Relaxed point defects in PbY2Te4 (Pnma)

Each is one defect in a periodic cell, named by the atoms that it adds and removes. Nearby atoms may have rearranged, and its site needn't be the most stable one. Unless it was free, the lattice is the bulk crystal's, which may come from another functional.

One Te vacancy (Pb12Te47Y24), relaxed in r2SCAN+rVV10:
83
Lattice="0 -13.1029 0 -13.5977 -13.1029 0 0 -13.1029 -16.0833" pbc="T T T"
Te -4.992 -29.447 -15.625
Te -4.982 -25.114 -15.614
Te -4.992 -20.781 -15.625
Te -1.313 -25.114 -14.82
Te -1.287 -20.752 -14.824
Te -1.287 -16.373 -14.824
Y -7.897 -29.441 -14.635
Y -7.889 -25.114 -14.627
Y -7.897 -20.787 -14.635
Y -12.847 -36.046 -14.376
Y -12.833 -31.665 -14.397
Y -12.847 -27.285 -14.376
Te -10.758 -33.861 -13.384
Te -10.758 -29.47 -13.384
Te -10.756 -25.114 -13.379
Pb -4.009 -27.305 -13.272
Pb -4.009 -22.923 -13.272
Pb -4.016 -18.562 -13.284
Te -7.054 -27.287 -12.663
Te -7.054 -22.941 -12.663
Te -7.057 -18.562 -12.715
Te -0.263 -18.562 -11.494
Te -0.271 -14.176 -11.483
Te -0.271 -9.846 -11.483
Pb -10.828 -31.665 -10.902
Pb -10.818 -27.3 -10.906
Pb -10.818 -22.928 -10.906
Te -3.955 -25.114 -10.802
Te -3.957 -20.743 -10.811
Te -3.957 -16.382 -10.811
Y -6.049 -18.562 -9.78
Y -5.998 -22.935 -9.74
Y -5.998 -14.19 -9.74
Y -1.093 -20.761 -9.543
Y -1.093 -16.364 -9.543
Y -1.114 -12.011 -9.507
Te -8.102 -25.114 -9.413
Te -8.071 -20.771 -9.348
Te -8.071 -16.353 -9.348
Te -11.77 -29.487 -8.584
Te -11.778 -25.114 -8.566
Te -11.77 -20.741 -8.584
Te -1.754 -18.562 -7.516
Te -1.774 -14.196 -7.522
Te -1.774 -9.826 -7.522
Te -5.46 -18.562 -6.825
Te -5.554 -23.016 -6.726
Te -5.554 -14.109 -6.726
Y -12.472 -27.301 -6.545
Y -7.73 -25.114 -6.482
Y -12.472 -22.927 -6.545
Y -12.44 -18.562 -6.548
Y -7.536 -20.723 -6.388
Y -7.536 -16.402 -6.388
Te -9.59 -22.907 -5.319
Te -9.578 -18.562 -5.319
Pb -2.661 -16.29 -5.25
Te -9.59 -14.218 -5.319
Pb -2.661 -7.732 -5.25
Te -13.24 -29.483 -4.592
Te -13.238 -25.114 -4.584
Te -13.24 -20.745 -4.592
Pb -4.239 -12.011 -4.471
Te -6.453 -20.767 -3.49
Te -6.453 -16.358 -3.49
Pb -10.624 -25.114 -3.025
Pb -9.483 -20.763 -2.832
Pb -9.483 -16.362 -2.832
Te -2.76 -5.46 -2.758
Te -2.786 -14.259 -2.667
Te -2.786 -9.763 -2.667
Y -0.841 -12.011 -1.715
Y -0.722 -7.596 -1.692
Y -0.722 -3.323 -1.692
Y -5.614 -18.562 -1.555
Y -5.639 -14.156 -1.567
Y -5.639 -9.866 -1.567
Te -12.289 -22.944 -1.266
Te -12.226 -18.562 -1.267
Te -12.289 -14.181 -1.266
Te -8.528 -18.562 -0.56
Te -8.527 -14.142 -0.625
Te -8.527 -9.88 -0.625
